Relaxed structures: amorphous In19Ge10Te65S6

A learned potential made each cell by melting and quenching, and DFT then relaxed it at 0 K.

A cell of the glass, with its volume free (Ge10In18S6Te63), relaxed in r2SCAN+rVV10:
97
Lattice="14.8897 0 0 0 14.8897 0 0 0 14.8897" pbc="T T T"
Te 4.751 14.26 0.046
Te 11.609 6.049 0.113
Te 7.272 11.582 0.159
In 5.748 9.136 0.412
In 8.36 5.606 0.83
Te 9.278 2.901 1.192
In 2.969 12.303 1.159
Te 0.642 13.779 1.205
Te 14.685 2.815 1.379
S 5.928 4.942 1.446
Te 3.94 1.424 1.802
Te 14.31 7.035 2.033
In 6.591 2.569 2.416
Te 10.528 8.945 2.438
Ge 6.743 12.255 2.746
Te 11.517 11.964 2.95
Te 7.84 14.612 2.932
Te 2.71 4.634 3.076
Te 6.22 8.571 3.173
Te 8.637 6.951 3.301
Te 4.33 11.383 3.438
In 14.168 12.899 3.422
In 13.123 2.521 3.635
Te 10.437 3.408 3.685
Te 1.697 7.216 3.768
Te 4.578 0.02 4.595
Te 0.814 10.81 4.672
Te 7.856 10.962 4.705
Te 7.025 3.706 5.041
Te 1.809 0.153 5.183
Te 13.455 0.183 5.214
In 1.763 2.934 5.2
Ge 4.703 5.263 5.316
Te 12.543 7.773 5.313
S 14.348 3.832 5.535
Te 11.505 11.596 5.739
Te 8.462 13.534 5.84
In 14.784 6.276 5.92
Ge 13.576 10.033 6.016
Te 4.138 8.655 6.253
In 5.386 1.907 6.524
S 3.581 3.712 6.799
Te 10.904 4.752 6.883
Te 10.791 0.697 7.063
Te 8.904 8.161 7.317
Ge 2.338 10.355 7.541
Te 4.346 12.344 7.468
Te 4.874 6.783 8.103
Te 8.333 12.289 8.436
Te 12.347 3.124 8.533
Te 0.856 6.318 8.539
Te 2.777 14.875 8.535
Te 14.039 10.034 8.633
Te 14.886 12.678 8.621
In 12.246 13.735 8.679
Ge 9.936 6.264 8.783
Te 6.367 0.756 8.884
Te 8.874 1.982 8.862
Te 1.081 2.268 8.902
Ge 7.088 7.761 9.147
Te 10.845 11.247 9.059
Ge 13.563 5.237 9.577
In 4.99 11.041 9.812
Te 2.915 9.13 10.054
Te 11.965 7.209 10.183
Te 7.898 5.574 10.317
Te 3.246 4.147 10.691
Te 7.197 9.747 10.865
S 12.222 0.026 10.973
In 14.368 1.418 11.039
Ge 3.158 14.881 11.158
In 10.03 1.212 11.472
Te 8.414 13.49 11.696
Te 14.293 4.154 11.941
Te 4.776 6.201 11.944
Ge 4.293 2.069 12.02
In 10.834 11.89 11.967
Te 4.351 12.709 12.08
S 10.216 3.633 12.221
In 2.13 10.687 12.243
Te 14.286 11.437 12.168
Te 0.329 7.71 12.607
S 10.466 9.415 12.597
Te 1.105 14.83 12.694
Te 6.768 2.315 12.804
Ge 12.049 3.94 13.407
In 12.588 8.302 13.52
Te 7.567 7.509 13.79
In 5.29 4.437 14.014
Te 9.377 14.808 14.052
Te 2.952 2.826 14.235
Te 11.574 12.861 14.563
Te 12.73 1.701 14.666
Te 0.868 6.064 14.769
Te 2.964 9.704 14.825
Te 13.686 10.646 14.777
In 9.322 9.576 14.866

A cell of the glass, with its volume free (Ge10In20S6Te67), relaxed in r2SCAN+rVV10:
103
Lattice="15.1349 0 0 0 15.1349 0 0 0 15.1349" pbc="T T T"
Te 14.248 9.035 0.2
Te 2.004 14.153 0.457
Te 7.698 7.15 0.607
Te 14.069 13.295 0.584
Te 4.545 0.229 0.91
Te 5.567 11.159 0.907
Te 9.837 3.847 1.214
Te 2.137 10.294 1.226
In 9.455 13.154 1.366
Te 14.382 4.763 1.624
In 11.702 5.849 1.621
In 9.66 8.972 1.702
In 13.822 0.701 1.863
Te 3.719 2.712 1.94
Te 11.483 11.214 2.237
Ge 6.057 9.025 2.486
Ge 1.978 12.563 2.568
Te 7.297 1.333 3.144
Te 6.618 5.043 3.183
Te 0.959 1.228 3.444
In 1.999 8.501 3.362
Te 7.604 13.725 3.416
Te 11.632 0.003 3.488
In 10.043 2.241 3.46
S 10.804 7.318 3.478
S 7.958 9.997 3.56
Te 2.531 5.727 3.682
Te 14.82 12.421 3.838
Te 14.427 8.013 4.139
Te 3.903 13.315 4.242
In 8.962 5.889 4.398
Te 4.437 9.241 4.774
Te 11.026 11.983 4.897
In 5.154 6.457 5.161
Ge 0.226 14.627 5.217
Ge 0.551 6.126 5.383
Ge 6.24 1.905 5.609
Te 3.73 2.641 5.663
Ge 8.323 9.334 5.728
Te 14.758 3.722 5.842
Te 10.093 3.725 5.909
S 7.71 7.26 6.218
Te 10.848 9.668 6.314
Te 2.357 13.772 6.504
Te 1.597 9.942 6.697
Te 6.162 14.738 6.834
Te 13.396 0.103 6.859
Te 8.946 14.792 6.868
Te 7.442 3.756 7.086
Te 6.974 11.059 7.181
Te 4.369 4.742 7.335
Te 11.993 6.69 7.257
Te 14.275 11.037 7.802
Te 1.089 6.935 7.966
Ge 15.015 4.548 8.282
In 9.102 12.473 8.535
In 13.754 8.42 8.559
Te 4.842 7.824 8.842
Te 10.352 0.986 9.138
Te 12.501 4.601 9.106
In 2.93 9.916 9.125
In 14.567 0.693 9.324
Te 11.826 12.254 9.284
Te 1.303 2.832 9.617
Te 9.271 8.49 9.742
In 6.716 9.704 9.935
Te 4.754 11.982 9.901
Te 5.527 1.748 9.974
Te 7.153 5.742 9.968
Te 1.499 13.971 10.261
Te 9.27 4.032 10.52
In 8.143 0.704 10.999
Te 12.514 1.775 11.016
S 13.203 8.506 11.047
In 11.153 10.091 11.002
Ge 5.494 4.132 11.198
Te 8.13 12.974 11.178
S 3.453 4.975 11.252
Te 1.696 9.167 11.51
In 12.649 6.131 11.6
In 3.681 0.395 11.799
In 3.906 7.416 11.763
Te 15.01 12.409 11.885
Ge 14.997 3.118 12.169
Ge 11.006 13.669 12.274
S 14.992 5.528 12.454
Te 3.823 11.712 12.526
Te 6.042 9.092 12.758
Te 10.498 4.88 12.857
Te 8.369 7.555 13
Te 13.721 14.486 13.176
Te 5.484 13.876 13.342
Te 2.013 1.952 13.472
Te 11.306 11.291 13.502
Te 6.373 3.97 13.632
Te 8.134 1.391 13.798
In 3.71 3.965 14.572
Te 10.451 15.057 14.649
In 0.358 6.601 14.743
Te 11.749 7.826 14.712
Te 3.168 6.724 14.812
Te 8.145 11.175 14.902
Te 13.525 2.753 15.036

A cell of the glass, with its volume free (Ge10In18S6Te63), relaxed in r2SCAN+rVV10:
97
Lattice="14.7695 0 0 0 14.7695 0 0 0 14.7695" pbc="T T T"
Ge 7.108 1.174 0.033
Te 3.563 2.405 0.07
In 2.237 8.933 0.071
Te 9.86 6.072 0.154
Te 14.121 8.93 0.304
Te 11.34 11.618 0.42
Te 12.2 2.785 0.549
In 14.673 0.963 0.732
S 5.662 14.701 1.239
Te 13.221 6.561 1.541
Ge 7.077 12.736 1.487
Te 10.521 0.719 1.706
Te 2.258 13.953 1.721
Te 8.344 2.725 1.812
Te 5.957 4.762 1.941
Ge 8.021 6.435 1.922
Te 13.019 13.267 1.921
Te 3.073 7.368 2.269
Te 7.111 8.755 2.608
Te 0.654 11.786 2.636
Te 1.244 3.075 2.659
In 0.744 5.88 3.024
Te 11.344 9.082 3.307
Te 8.583 13.835 3.54
Te 5.566 11.555 3.564
In 6.718 1.156 3.664
Te 9.43 5.362 3.956
Te 14.372 9.243 4.233
In 3.577 13.476 4.224
Te 12.302 3.587 4.398
Te 2.521 9.637 4.356
Te 4.092 1.489 4.674
Te 5.28 5.287 4.689
Te 10.832 11.485 4.802
Ge 14.672 2.609 4.873
Te 14.607 14.749 5.042
In 10.019 7.775 5.44
In 7.834 11.465 5.459
Ge 7.615 4.503 5.68
Te 0.446 6.324 5.776
S 7.708 2.268 5.888
Te 2.374 11.89 6.32
In 12.922 10.418 6.453
Te 7.59 8.75 6.583
Te 10.589 14.604 6.738
Te 1.282 3.858 6.755
In 5.398 2.078 7.128
Te 11.652 3.847 7.123
Te 6.431 13.399 7.087
Ge 13.154 14.398 7.231
Te 11.87 8.04 7.574
Te 4.339 4.704 7.678
Te 8.961 5.202 7.838
Te 4.602 10.981 7.759
Te 1.965 0.767 8.309
Te 3.314 8.344 8.39
Te 13.895 12.183 8.366
Te 0.618 8.73 8.688
In 9.419 9.093 8.762
Te 9.666 1.208 9.039
Te 14.075 1.443 8.979
Te 6.388 5.511 9.422
S 5.766 1.574 9.523
Te 9.543 11.765 9.545
In 7.454 14.31 9.55
Te 13.799 5.526 9.912
Te 3.227 12.748 10.405
In 3.457 1.666 10.611
Te 11.666 3.886 10.556
S 6.302 9.766 10.613
Te 10.009 7.128 10.739
In 4.288 6.938 10.909
Ge 14.559 14.202 10.948
Te 2.608 4.47 11.073
In 0.203 9.346 11.431
S 12.251 10.137 11.439
Ge 7.893 11.123 11.435
Te 11.833 14.058 11.554
Te 8.722 2.977 11.916
In 4.272 10.664 11.873
S 2.706 8.604 12.25
Te 6.747 13.383 12.196
Te 14.017 6.805 12.411
Te 0.345 1.596 12.551
In 12.339 2.035 12.589
In 8.339 5.704 12.565
Te 3.276 14.503 12.629
Ge 11.518 8.302 12.842
Ge 12.593 11.868 12.886
Te 6.032 2.71 13.032
Te 0.428 11.722 13.061
Te 5.799 6.639 13.421
Te 8.94 9.993 13.53
Te 2.239 4.615 13.846
Te 9.021 14.319 14.096
In 6.483 9.101 14.655
Te 4.359 11.009 14.706

A cell of the glass, with its volume free (Ge10In20S6Te67), relaxed in r2SCAN+rVV10:
103
Lattice="15.1407 0 0 0 15.1407 0 0 0 15.1407" pbc="T T T"
Te 3.867 0.392 0.198
Te 7.16 13.77 0.337
Te 9.906 5.775 0.442
Te 5.997 3.979 0.739
Te 2.986 11.327 0.806
In 2.027 2.374 1.025
In 13.251 3.47 1.129
Te 15.067 5.814 1.063
Te 7.447 6.893 1.157
Te 11.008 15.067 1.352
S 14.903 1.712 1.832
Te 0.629 9.823 2.023
Ge 3.607 13.579 2.062
In 13.892 14.405 2.061
Te 4.196 7.064 2.151
Te 7.846 9.624 2.233
Te 13.105 11.585 2.343
In 4.957 9.843 2.433
Te 6.058 13.302 2.897
Te 11.231 8.321 2.991
Te 10.464 12.62 2.964
Te 6.943 2.773 3.086
S 2.903 3.358 3.179
Te 11.67 4.013 3.399
Te 13.89 7.776 3.447
In 0.967 4.99 3.672
Te 1.587 14.066 3.658
In 11.251 1.252 3.913
Te 8.319 4.859 4.288
In 1.563 9.988 4.677
In 2.318 1.441 4.795
Te 4.168 10.896 4.969
Te 13.506 15.025 4.965
Te 14.126 3.73 5.146
Te 8.812 0.771 5.235
Te 2.352 7.157 5.162
Te 7.135 7.308 5.197
In 12.352 12.339 5.226
Te 10.713 9.654 5.415
Te 5.085 0.652 5.451
Te 8.009 12.205 5.504
S 4.75 4.51 5.954
Te 14.71 10.955 6.431
In 13.04 8.585 6.734
Te 1.317 3.135 6.807
Te 11.182 5.778 6.828
Te 6.853 10.157 6.944
Ge 5.545 2.778 7.011
Te 8.239 3.094 7.269
Ge 5.215 6.394 7.301
In 8.793 7.072 7.507
S 14.539 6.609 7.551
In 8.772 14.129 7.59
Ge 1.526 7.232 7.677
Te 1.956 13.742 7.661
Ge 4.304 14.861 7.852
Te 12.353 2.164 8.039
Te 11.315 12.869 7.952
Te 9.189 9.674 8.485
Ge 13.172 14.693 8.786
Ge 14.971 2.027 8.872
Te 2.05 9.519 8.882
Te 6.054 13.225 8.897
Te 7.124 5.301 9.042
Te 4.146 2.031 9.125
Te 2.945 5.552 9.098
S 12.663 9.101 9.243
Te 8.538 1.213 9.461
Te 10.987 5.388 9.599
In 13.44 6.691 10.016
Te 5.762 8.947 9.974
In 14.754 10.221 10.093
Ge 1.646 13.624 10.246
Te 0.199 4.329 10.402
Ge 11.159 2.419 10.485
S 14.791 12.695 10.543
In 3.507 7.636 10.954
Te 8.504 11.703 10.967
Te 11.766 14.816 11.111
Te 1.401 0.831 11.454
In 5.733 14.503 11.467
Te 3.494 12.464 11.836
Te 11.333 10.89 11.869
Te 5.472 2.142 12.149
Te 13.39 3.535 12.228
Te 9.341 8.079 12.219
Ge 6.724 8.21 12.282
Te 8.324 14.081 12.457
Te 5.487 5.886 12.662
In 13.71 0.715 12.84
Te 13.427 7.106 12.816
Te 13.944 9.83 12.841
Te 9.437 5.415 12.878
Te 2.116 8.6 13.15
In 2.065 14.209 13.601
Te 5.717 10.056 13.805
Te 7.441 2.454 14.071
Te 1.686 4.471 14.33
Te 14.608 13.613 14.444
Te 11.527 2.112 14.539
Te 10.803 11.544 14.5
In 3.602 6.786 14.595
In 8.055 11.136 14.889

A cell of the glass, with its volume free (Ge10In18S6Te63), relaxed in r2SCAN+rVV10:
97
Lattice="14.9366 0 0 0 14.9366 0 0 0 14.9366" pbc="T T T"
Te 4.029 1.539 0.327
Te 11.38 9.174 0.253
Te 9.709 11.407 0.29
Te 7.705 14.185 0.406
S 0.581 10.126 0.481
In 9.653 1.306 0.705
Te 1.07 13.873 0.925
Ge 13.615 6.872 1.062
Ge 1.6 1.45 1.282
Te 8.007 3.41 1.485
Te 11.778 4.895 1.521
In 2.098 8.4 1.608
Te 12.088 0.418 1.779
Te 0.868 5.753 1.919
Te 4.7 9.497 1.881
In 6.011 7.07 1.975
In 10.071 7.216 2.008
In 13.565 9.49 2.246
Te 4.234 4.969 2.326
Ge 10.28 11.877 2.806
Te 6.568 11.829 2.915
Te 12.898 12.254 3.195
Te 8.62 13.74 3.554
In 13.445 1.993 3.686
Te 1.374 2.228 3.692
Te 7.966 6.98 4.023
Te 0.876 9.449 4.146
Te 12.401 4.528 4.311
Te 11.755 8.151 4.302
Te 2.228 11.992 4.334
Te 9.692 10.036 4.54
Te 8.828 2.162 4.581
Ge 3.595 5.777 4.792
Te 3.761 14.76 4.94
In 7.305 4.439 5.026
S 4.707 7.597 5.408
S 13.794 0.162 5.568
Te 1.152 6.335 5.637
Te 6.071 11.083 5.568
Te 4.662 3.556 5.71
Te 12.875 11.55 5.909
In 0.411 12.996 6.122
Te 5.933 13.647 6.423
Ge 11.706 14.234 6.378
S 1.254 2.67 7.144
Te 7.905 1.633 7.154
Te 11.741 2.45 7.273
In 3.111 8.141 7.334
In 2.896 0.747 7.451
Te 7.418 7.569 7.477
Te 13.886 8.1 7.481
Te 7.978 4.439 7.864
Te 10.102 7.943 7.945
In 14.229 1.27 8.075
In 1.28 4.975 8.171
S 1.066 14.147 8.284
Te 0.94 9.748 8.412
In 5.185 4.24 8.519
Te 9.526 11.021 8.488
Te 5.235 9.829 8.717
S 3.436 6.085 8.895
Te 8.349 13.592 8.943
Te 12.652 13.74 8.955
Te 13.868 5.996 9.297
Te 4.845 1.479 9.371
Te 10.807 2.39 9.886
Te 3.838 11.909 9.943
Ge 10.48 14.708 9.935
In 6.949 7.833 10.371
Te 10.019 6.745 10.541
Te 13.962 2.662 10.786
Ge 9.99 11.003 11.116
Te 1.685 3.739 11.178
Te 11.684 8.894 11.22
Te 5.549 5.404 11.353
Te 14.089 11.301 11.396
Te 2.285 14.685 11.785
Ge 3.743 2.05 11.874
Te 7.51 3.62 12.024
Te 3.006 8.734 12.031
In 5.78 12.09 11.998
Te 7.67 9.973 12.187
Te 10.318 14.008 12.51
Te 7.295 14.523 12.495
In 14.656 0.661 12.738
In 0.46 9.354 13.048
Te 10.792 1.992 13.114
Te 13.988 6.814 13.294
Te 13.195 13.183 13.286
Te 10.916 5.032 13.419
In 1.293 5.109 13.905
Te 3.457 7.002 14.109
Ge 8.465 4.713 14.224
Ge 3.125 14.178 14.286
Te 4.353 11.967 14.451
Te 7.781 7.168 14.672
Te 14.705 2.684 14.756

A cell of the glass, with its volume free (Ge10In20S6Te67), relaxed in r2SCAN+rVV10:
103
Lattice="15.2662 0 0 0 15.2662 0 0 0 15.2662" pbc="T T T"
Te 6.307 6.122 0.473
Te 11.538 12.2 0.484
Te 15.151 10.192 0.686
Te 8.265 9.602 0.834
Te 3.45 14.191 0.972
In 12.396 0.654 1.145
Te 4.082 9.168 1.065
Te 11.936 7.73 1.447
Te 9.61 0.154 1.593
Te 5.995 14.831 1.706
Te 9.759 3.981 1.751
Te 14.489 14.108 1.935
Te 12.525 3.38 2.007
Te 0.525 3.038 2.195
Te 4.079 2.99 2.218
Ge 1.787 9.453 2.308
In 1.617 0.408 2.585
In 10.543 10.313 2.822
Ge 6.509 5.755 3.038
Te 5.813 10.25 3.18
Te 6.562 3.11 3.365
Ge 6.5 12.861 3.384
Te 1.223 7.139 3.506
Te 13.585 6.793 3.714
Te 1.838 11.772 3.654
Te 9.073 12.851 3.975
Te 4.263 6.584 4.284
Te 13.24 10.772 4.418
Ge 3.377 4.071 4.477
Te 8.451 6.553 4.526
Te 0.786 3.771 4.835
Ge 8.87 9.162 4.896
S 13.028 14.877 5.192
Te 2.364 15.008 5.188
In 4.114 11.288 5.272
Te 9.11 0.939 5.379
S 5.615 13.312 5.423
Te 11.135 3.997 5.79
In 12.745 8.355 5.993
Te 0.56 10.491 6.094
Te 4.633 2.913 6.444
In 12.674 12.681 6.375
In -0.001 15.233 6.529
In 11.788 1.311 6.64
S 10.336 8.506 6.581
In 8.062 12.491 6.608
Te 8.564 3.282 6.724
Te 7.086 9.834 6.933
Te 1.576 6.622 7.443
S 14.29 2.03 7.502
Te 12.669 5.571 7.511
S 10.577 12.21 7.557
Te 3.302 10.154 7.706
Ge 3.599 4.811 7.89
Te 5.608 6.546 8.138
Te 14.475 8.848 8.147
Te 14.978 12.838 8.183
Te 7.493 14.478 8.551
Te 3.553 12.77 8.715
In 8.993 9.018 8.919
Te 8.647 6.068 8.973
Te 2.754 0.746 9.08
Te 10.871 1.335 9.348
In 10.154 13.86 9.434
In 13.645 1.581 9.887
Te 2.249 3.544 9.865
Te 11.294 5.444 10.021
Te 1.635 6.597 10.221
In 5.974 12.793 10.235
In 4.414 7.292 10.527
Te 11.235 9.611 10.474
Te 6.067 2.264 10.607
Te 14.194 14.187 10.645
Te 7.235 10.431 11.14
In 7.495 4.669 11.205
Te 14.295 3.758 11.434
In 1.683 14.929 11.401
Te 10.111 11.942 11.478
Te 4.482 9.825 11.561
Te 0.63 10.616 11.768
In 3.928 3.703 12.3
S 5.528 5.805 12.281
Te 9.362 15.26 12.51
Ge 6.884 0.793 12.66
Te 9.837 4.339 12.661
Te 5.268 14.049 12.71
Te 13.82 7.422 12.843
Te 1.907 12.619 13.225
Te 13.056 0.591 13.6
Te 1.974 1.46 13.586
Te 13.066 11.341 13.589
Ge 0.468 8.881 13.777
Ge 14.817 2.763 13.874
Te 2.812 7.613 13.985
Te 2.165 4.921 14.24
Te 10.077 8.412 14.291
In 14.644 13.554 14.4
Te 6.634 2.353 14.711
Te 7.089 11.704 14.751
In 9.245 13.504 14.754
Ge 9.392 2.172 14.906
In 9.023 5.844 14.947
Te 13.351 5.827 15.053
